Relaxed point defects in AlGaTe2 (Cmc21)

Each is one defect in a periodic cell, named by the atoms that it adds and removes. Nearby atoms may have rearranged, and its site needn't be the most stable one. Unless it was free, the lattice is the bulk crystal's, which may come from another functional.

One Al vacancy (Al17Ga18Te36, net moment 0.7 μB), relaxed in r2SCAN+rVV10:
71
Lattice="12.2324 0 0 -6.1162 11.8452 0 -12.2324 0 15.4724" pbc="T T T"
Te 0.001 3.713 1.195
Te 4.087 3.738 1.251
Te 8.148 3.738 1.251
Te -4.15 11.715 1.914
Te 4.152 11.715 1.914
Te 0.001 11.812 1.925
Te -2.054 7.335 1.98
Te 2.056 7.335 1.98
Te 6.117 7.106 2.255
Al 3.987 1.434 2.511
Al 8.248 1.434 2.511
Al 0.001 1.506 2.652
Ga -2.01 4.703 2.68
Ga 2.012 4.703 2.68
Ga 6.117 4.488 2.824
Al 0.001 7.912 3.565
Al -3.999 7.833 3.736
Al 4.001 7.833 3.736
Ga 0.001 10.3 4.222
Ga -8.177 10.272 4.28
Ga -4.054 10.272 4.28
Ga -3.981 1.762 4.937
Ga 3.983 1.762 4.937
Ga 0.001 1.687 5.123
Al -2.066 4.922 5.143
Al 2.068 4.922 5.143
Te 6.117 3.425 5.325
Te 0.001 6.438 5.806
Te -10.24 11.089 5.821
Te -1.99 11.089 5.821
Te -4.06 6.396 5.89
Te 4.063 6.396 5.89
Te -6.115 10.961 5.851
Te -2.061 2.689 6.539
Te 2.063 2.689 6.539
Te -10.193 8.176 8.877
Te -6.115 8.165 8.873
Te -2.037 8.176 8.877
Te -8.146 4.544 9.637
Te -4.084 4.544 9.637
Te 0.001 4.56 9.64
Te -6.115 0.034 9.73
Te -2.035 0.01 9.735
Te 2.038 0.01 9.735
Ga -8.153 7.177 10.298
Ga -4.077 7.177 10.298
Ga 0.001 7.191 10.309
Al -10.198 10.314 10.428
Al -6.115 10.298 10.424
Al -2.033 10.314 10.428
Al -10.189 3.958 11.242
Al -2.042 3.958 11.242
Al -6.115 3.966 11.26
Ga -10.196 1.593 11.963
Ga -6.115 1.6 11.974
Ga -2.034 1.593 11.963
Al -12.231 7.046 12.776
Al -8.153 7.048 12.763
Al -4.077 7.048 12.763
Ga -14.27 10.174 12.898
Ga -10.193 10.174 12.898
Ga -6.115 10.169 12.889
Te -10.189 5.475 13.471
Te -6.115 5.485 13.479
Te -2.041 5.475 13.471
Te -8.158 0.918 13.573
Te -4.072 0.918 13.573
Te 0.001 0.911 13.569
Te -12.231 9.161 14.33
Te -8.148 9.155 14.323
Te -4.082 9.155 14.323
